Relaxed structures: P6/mmm Li3N(10-10) on F-43m GaAs(110)

3 cells of Li3N(10-10) on 2 of GaAs(110), with [0001] along [1-10]; the film is strained by +4.3% and +3.7% in the plane and −1.0% along its normal. The learned potential PET-MAD placed the film on the substrate, for up to three pairs of terminations. DFT then relaxed up to 6 Å on each side of the interface, with the rest of the substrate held and the rest of the film rigid, and the same atoms of each slab alone.

The interface (24 As, 24 Ga, 72 Li and 24 N atoms), relaxed in r2SCAN+rVV10:
144
Lattice="3.9949 0 0 0 11.2994 0 0 0 60.48" pbc="T T F"
As 3.987 1.229 6.578
As 3.987 6.878 6.578
Ga 1.99 2.421 7.247
Ga 1.99 8.071 7.247
Ga 3.994 0.015 8.732
Ga 3.994 5.665 8.732
As 1.995 4.246 8.831
As 1.995 9.896 8.831
As 3.994 1.387 10.797
Ga 1.997 2.811 10.829
As 3.994 7.037 10.797
Ga 1.997 8.46 10.829
Ga 0 0 12.811
As 1.998 4.237 12.811
Ga 0 5.65 12.811
As 1.998 9.887 12.811
As 0 1.412 14.808
Ga 1.998 2.825 14.808
As 0 7.062 14.808
Ga 1.998 8.475 14.808
Ga 0 0 16.806
As 1.998 4.237 16.806
Ga 0 5.65 16.806
As 1.998 9.887 16.806
As 0 1.412 18.803
Ga 1.998 2.825 18.803
As 0 7.062 18.803
Ga 1.998 8.475 18.803
Ga 0 0 20.8
As 1.998 4.237 20.8
Ga 0 5.65 20.8
As 1.998 9.887 20.8
As 0 1.412 22.798
Ga 1.998 2.825 22.798
As 0 7.062 22.798
Ga 1.998 8.475 22.798
Ga 3.994 11.234 24.728
As 1.997 4.306 24.756
As 1.997 9.809 24.83
Ga 3.995 5.713 24.878
As 3.993 1.541 26.614
Ga 1.995 2.961 26.773
Ga 1.995 8.323 26.833
As 3.992 6.906 27.057
Ga 0 10.93 28.004
As 1.997 9.834 28.836
As 1.993 3.929 28.985
Ga 3.99 5.356 29.327
Li 3.99 2.277 29.616
Li 3.991 8.094 30.251
Li 3.985 10.995 30.6
Li 1.994 5.967 31.123
N 3.99 6.045 31.09
Li 1.992 1.636 31.261
N 3.99 1.57 31.383
Li 1.992 9.444 31.564
N 3.99 9.412 31.667
Li 3.994 3.598 31.828
Li 3.991 7.583 32.419
Li 0.005 11.237 32.621
Li 3.975 5.544 33.349
Li 3.97 1.933 33.378
Li 3.967 9.35 33.552
Li 1.979 3.728 34.355
N 3.977 3.745 34.36
Li 1.978 7.448 34.472
N 3.975 7.423 34.471
Li 1.98 11.267 34.531
N 3.977 11.253 34.571
Li 3.977 1.823 35.534
Li 3.977 5.59 35.534
Li 3.977 9.356 35.534
Li 3.978 3.707 36.519
Li 3.978 7.473 36.519
Li 3.978 11.239 36.519
Li 1.981 1.823 37.574
N 3.978 1.821 37.575
Li 1.981 5.589 37.574
N 3.978 5.588 37.575
Li 1.981 9.356 37.574
N 3.978 9.354 37.575
Li 3.977 3.707 38.63
Li 3.977 7.473 38.63
Li 3.977 11.239 38.63
Li 3.978 1.823 39.615
Li 3.978 5.59 39.615
Li 3.978 9.356 39.615
Li 1.981 3.706 40.67
N 3.978 3.705 40.672
Li 1.981 7.472 40.67
N 3.978 7.471 40.672
Li 1.981 11.239 40.67
N 3.978 11.237 40.672
Li 3.977 1.823 41.727
Li 3.977 5.59 41.727
Li 3.977 9.356 41.727
Li 3.978 3.707 42.712
Li 3.978 7.473 42.712
Li 3.978 11.239 42.712
Li 1.981 1.823 43.767
N 3.978 1.821 43.769
Li 1.981 5.589 43.767
N 3.978 5.588 43.769
Li 1.981 9.356 43.767
N 3.978 9.354 43.769
Li 3.977 3.707 44.823
Li 3.977 7.473 44.823
Li 3.977 11.239 44.823
Li 3.978 1.823 45.808
Li 3.978 5.59 45.808
Li 3.978 9.356 45.808
Li 1.981 3.706 46.864
N 3.978 3.705 46.865
Li 1.981 7.472 46.864
N 3.978 7.471 46.865
Li 1.981 11.239 46.864
N 3.978 11.237 46.865
Li 3.977 1.823 47.92
Li 3.977 5.59 47.92
Li 3.977 9.356 47.92
Li 3.978 3.707 48.905
Li 3.978 7.473 48.905
Li 3.978 11.239 48.905
Li 1.979 1.822 49.942
N 3.975 1.822 49.947
Li 1.979 5.588 49.942
N 3.975 5.589 49.947
Li 1.979 9.355 49.942
N 3.975 9.355 49.947
Li 3.973 3.701 51.002
Li 3.973 7.468 51.002
Li 3.973 11.234 51.002
Li 3.983 1.817 51.961
Li 3.983 5.583 51.961
Li 3.983 9.35 51.961
N 3.979 3.704 53.035
N 3.979 7.471 53.035
N 3.979 11.237 53.035
Li 1.983 3.701 53.095
Li 1.983 7.468 53.095
Li 1.983 11.234 53.095
Li 3.98 1.817 54.065
Li 3.98 5.583 54.065
Li 3.98 9.35 54.065

The strained slab of P6/mmm Li3N(10-10) alone (72 Li and 24 N atoms), relaxed in r2SCAN+rVV10:
96
Lattice="3.9949 0 0 0 11.2994 0 0 0 38.4" pbc="T T F"
Li 3.97 3.695 7.356
Li 3.971 7.449 7.354
Li 3.97 11.212 7.355
Li 1.972 1.818 8.331
Li 1.973 5.585 8.331
Li 1.972 9.35 8.331
N 3.969 1.824 8.39
N 3.969 5.592 8.387
N 3.969 9.358 8.387
Li 3.97 3.714 9.461
Li 3.97 7.486 9.459
Li 3.971 11.253 9.46
Li 3.97 1.832 10.419
Li 3.971 5.6 10.419
Li 3.97 9.366 10.421
Li 1.973 3.717 11.479
N 3.97 3.718 11.474
Li 1.973 7.483 11.478
N 3.97 7.485 11.473
Li 1.973 11.249 11.477
N 3.969 11.251 11.474
Li 3.97 1.834 12.514
Li 3.97 5.6 12.514
Li 3.97 9.367 12.514
Li 3.971 3.717 13.499
Li 3.971 7.483 13.499
Li 3.971 11.25 13.499
Li 1.974 1.833 14.555
N 3.971 1.831 14.556
Li 1.974 5.599 14.555
N 3.971 5.598 14.556
Li 1.974 9.366 14.555
N 3.971 9.364 14.556
Li 3.97 3.717 15.611
Li 3.97 7.483 15.611
Li 3.97 11.25 15.611
Li 3.971 1.834 16.596
Li 3.971 5.6 16.596
Li 3.971 9.367 16.596
Li 1.974 3.716 17.651
N 3.971 3.715 17.653
Li 1.974 7.483 17.651
N 3.971 7.481 17.653
Li 1.974 11.249 17.651
N 3.971 11.248 17.653
Li 3.97 1.834 18.707
Li 3.97 5.6 18.707
Li 3.97 9.367 18.707
Li 3.971 3.717 19.692
Li 3.971 7.483 19.692
Li 3.971 11.25 19.692
Li 1.974 1.833 20.748
N 3.971 1.831 20.749
Li 1.974 5.599 20.748
N 3.971 5.598 20.749
Li 1.974 9.366 20.748
N 3.971 9.364 20.749
Li 3.97 3.717 21.804
Li 3.97 7.483 21.804
Li 3.97 11.25 21.804
Li 3.971 1.834 22.789
Li 3.971 5.6 22.789
Li 3.971 9.367 22.789
Li 1.974 3.716 23.844
N 3.971 3.715 23.846
Li 1.974 7.483 23.844
N 3.971 7.481 23.846
Li 1.974 11.249 23.844
N 3.971 11.248 23.846
Li 3.97 1.834 24.9
Li 3.97 5.6 24.9
Li 3.97 9.367 24.9
Li 3.971 3.717 25.885
Li 3.971 7.483 25.885
Li 3.971 11.25 25.885
Li 1.972 1.832 26.922
N 3.968 1.833 26.928
Li 1.972 5.599 26.922
N 3.968 5.599 26.928
Li 1.972 9.365 26.922
N 3.968 9.366 26.928
Li 3.966 3.712 27.982
Li 3.966 7.478 27.982
Li 3.966 11.245 27.982
Li 3.976 1.827 28.942
Li 3.976 5.594 28.942
Li 3.976 9.36 28.942
N 3.972 3.715 30.015
N 3.972 7.481 30.015
N 3.972 11.248 30.015
Li 1.976 3.712 30.075
Li 1.976 7.478 30.075
Li 1.976 11.245 30.075
Li 3.974 1.827 31.046
Li 3.974 5.593 31.046
Li 3.974 9.36 31.046
